Crystal record: TiTaAl (P63/mmc)

The starting structure is a guess, made by putting other elements into another crystal's structure, and relaxing or resizing it with learned potentials.

r2SCAN: meta-GGA DFT (VASP), gave the structure
HSE06: hybrid DFT (VASP), at the r2SCAN geometry
PBEsol: plane-wave DFT (VASP), relaxed for itself
RPA@r2SCAN: random-phase approximation (VASP), at the r2SCAN geometry

Computing times, on virtual CPUs of a shared Intel Xeon server
Method | k-points | One run
r2SCAN (VASP) | 9×9×7 | not given
PBEsol (VASP) | 9×9×7 | not given
rSCAN (Quantum ESPRESSO) | 9×9×7 | 4.3 min on 6 CPUs
mBEEF (VASP) | 9×9×7 | not given
HSE06 (VASP) | 8×8×6 | not given
RPA@r2SCAN (VASP) | n/a | not given
PBEsol+DMFT (w2dynamics) | 12×12×10 | not given
One run is the wall time to compute the 6-atom cell from scratch, at fixed geometry with those k-points, plus any analysis of its bands, orbitals and charges, which differs between methods. HSE06 (VASP) takes its exact exchange from every second k-point along each axis. The RPA's time for a cell covers about twenty starts of its program, on the primitive cell and several k-meshes, which count as one run. DMFT's k-points and times are for primitive cells, which can have fewer atoms, and one run covers its bands and all the iterations of its loop.

The RPA's numerical error is about 5 meV per atom in a crystal with a clear gap and 15 in one without, or at times three times that, so it doesn't resolve smaller differences. HSE06 tends to make a metal's bands too wide and its moments too large, so a GGA is often nearer to measurement. The density of states is a broadened average over interpolated bands, and can be 20% or more from the value at the Fermi level itself.

The crystal is hexagonal, P63/mmc (No. 194), with a = 4.586 Å, c = 5.461 Å. Its sites are Al 2d (2/3, 1/3, 1/4); Ti 2c (1/3, 2/3, 1/4); Ta 2a (0, 0, 0).

Property | Method and value
Formation energy (eV/atom) | r2SCAN gives −0.354, PBEsol gives −0.310, RPA@r2SCAN gives −0.303
Volume per atom (Å³) | r2SCAN gives 16.58, PBEsol gives 16.25
Bulk modulus (GPa) | r2SCAN gives 156, PBEsol gives 157
Density of states at E_F (states/eV per atom) | r2SCAN gives 0.34, HSE06 gives 0.22, PBEsol gives 0.41
Shear modulus (GPa) | r2SCAN gives 94, PBEsol gives 91
Debye temperature from elasticity (K) | r2SCAN gives 430, PBEsol gives 422
Highest phonon at Γ (cm⁻¹) | PBEsol gives 357

It has no band gap in r2SCAN, and the states at the Fermi level are mainly Ti d and Ta d. It has none in HSE06 either. The force field EAM disagrees on the shear modulus, giving 27 GPa. The machine-learned potential PET-OMAD-S disagrees on the shear modulus, giving 65 GPa. Dynamical mean-field theory (PBEsol+DMFT in w2dynamics; U = 3.7 eV and J = 0.57 eV on Ti d) describes the paramagnet at 600 K. Such results depend on U and J. The paramagnet is a Fermi liquid. It has a mass enhancement of 1.1 and no large unscreened d moment.

At 0 K, PBEsol finds no imaginary vibration at the zone centre.